Relaxed structures: Hf2Fe7

One point defect at a time was put into Hf2Fe7: Fe vacancy (site 1 of 3); Fe vacancy (site 3 of 3). The perfect cell has 36 atoms. Its lattice was held, and the atoms relaxed.

Hf2Fe7 (C2/m), spin-polarized, relaxed in PBEsol:
{"group": "C2/m", "cell": {"a": 4.735, "b": 8.195, "c": 6.156, "beta": 104.8}, "sites": [["Fe", "2a", 0, 0, 0], ["Fe", "4e", 0.25, 0.25, 0], ["Fe", "8j", 0.1179, 0.1669, 0.3448], ["Hf", "4i", 0.0897, 0.5, 0.2629]]}

A neutral Fe vacancy (site 1 of 3) in Hf2Fe7 (C2/m), 36-atom cell, spin-polarized, relaxed in PBEsol:
{"group": "C2/m", "cell": {"a": 14.276, "b": 8.195, "c": 9.47, "beta": 123.5}, "sites": [["Fe", "2c", 0, 0, 0.5], ["Fe", "4i", 0.0005, 0.5, 0.7529], ["Fe", "8j", 0.0002, 0.2405, 0.1211], ["Fe", "8j", 0.0005, 0.2506, 0.6268], ["Fe", "8j", 0.1708, 0.3323, 0.3925], ["Fe", "8j", 0.1712, 0.1644, 0.1393], ["Fe", "8j", 0.1721, 0.3337, 0.8967], ["Fe", "8j", 0.1728, 0.168, 0.6441], ["Hf", "4i", 0.1305, 0.5, 0.1103], ["Hf", "4i", 0.1311, 0.5, 0.6106], ["Hf", "4i", 0.1314, 0, 0.8579], ["Hf", "4i", 0.1329, 0, 0.3614]]}

A neutral Fe vacancy (site 1 of 3) in Hf2Fe7 (C2/m), 36-atom cell, spin-polarized, relaxed in r2SCAN:
{"group": "C2/m", "cell": {"a": 14.679, "b": 8.405, "c": 9.628, "beta": 123.77}, "sites": [["Fe", "2c", 0, 0, 0.5], ["Fe", "4i", 0.0002, 0.5, 0.752], ["Fe", "8j", 0, 0.25, 0.3744], ["Fe", "8j", 0.0006, 0.2374, 0.1235], ["Fe", "8j", 0.1714, 0.3325, 0.3939], ["Fe", "8j", 0.1721, 0.3342, 0.8993], ["Fe", "8j", 0.1737, 0.1599, 0.1428], ["Fe", "8j", 0.1743, 0.1678, 0.6486], ["Hf", "4i", 0.1282, 0.5, 0.1098], ["Hf", "4i", 0.1288, 0.5, 0.6093], ["Hf", "4i", 0.13, 0, 0.8549], ["Hf", "4i", 0.1328, 0, 0.3658]]}

A neutral Fe vacancy (site 3 of 3) in Hf2Fe7 (C2/m), 36-atom cell, spin-polarized, relaxed in PBEsol:
35
Lattice="0 8.1954 0 -3.9539 4.0977 5.9428 5.5162 4.0977 5.9653" pbc="T T T"
Hf 0.091 4.135 1.585
Fe -0.035 6.855 2.057
Fe 0.015 9.57 2.053
Fe 0.792 2.741 3.894
Fe 0.767 5.492 3.879
Fe -1.61 6.825 3.899
Fe 3.164 6.801 3.892
Fe 3.132 9.534 3.909
Fe -1.594 9.565 3.89
Hf -1.579 4.093 4.388
Hf 3.121 4.094 4.365
Hf 0.768 8.201 4.396
Fe 0.778 4.103 5.943
Fe -2.765 6.133 5.947
Fe 1.964 10.253 5.949
Fe -0.409 6.144 5.961
Fe 1.962 6.157 5.955
Fe 4.336 6.162 5.959
Fe -1.579 8.205 5.969
Fe 3.141 8.204 5.973
Fe -2.764 10.226 5.963
Fe -0.42 10.245 5.965
Fe 4.333 10.252 5.955
Hf 0.72 8.246 7.527
Hf -1.585 12.178 7.535
Hf 3.155 12.315 7.512
Fe -1.579 6.731 7.995
Fe 3.153 6.862 8.017
Fe 3.166 9.557 8.006
Fe 0.849 10.957 8.014
Fe 0.784 13.675 7.998
Fe 1.545 6.826 9.843
Fe 1.542 9.552 9.851
Hf 1.558 12.29 10.356
Fe 1.562 8.194 11.898

A neutral Fe vacancy (site 3 of 3) in Hf2Fe7 (C2/m), 36-atom cell, spin-polarized, relaxed in r2SCAN (doubtful):
35
Lattice="0 8.4048 0 -4.0568 4.2024 6.1166 5.5707 4.2024 6.0805" pbc="T T T"
Hf 0.036 4.206 1.603
Fe -0.036 7.061 2.116
Fe -0.004 9.795 2.106
Fe 0.746 5.607 3.941
Fe 3.161 6.969 3.911
Fe 0.744 2.819 3.976
Fe -1.675 7.005 3.992
Fe -1.667 9.793 4.029
Fe 3.164 9.767 3.976
Hf -1.648 4.202 4.548
Hf 3.152 4.193 4.493
Hf 0.749 8.408 4.53
Fe 0.752 4.207 6.078
Fe -2.848 6.296 6.115
Fe -0.445 6.309 6.107
Fe 1.959 6.308 6.067
Fe 4.365 6.309 6.066
Fe 3.159 8.403 6.088
Fe 1.959 10.511 6.075
Fe 4.366 10.508 6.081
Fe -1.639 8.409 6.161
Fe -2.86 10.494 6.171
Fe -0.447 10.514 6.162
Hf 3.168 12.63 7.644
Hf 0.74 8.44 7.698
Hf -1.66 12.569 7.703
Fe -1.644 6.949 8.21
Fe 3.178 7.025 8.204
Fe 3.191 9.802 8.189
Fe 0.832 11.246 8.206
Fe 0.768 13.995 8.205
Fe 1.503 7.018 10.077
Fe 1.52 9.789 10.081
Hf 1.507 12.602 10.644
Fe 1.513 8.402 12.184
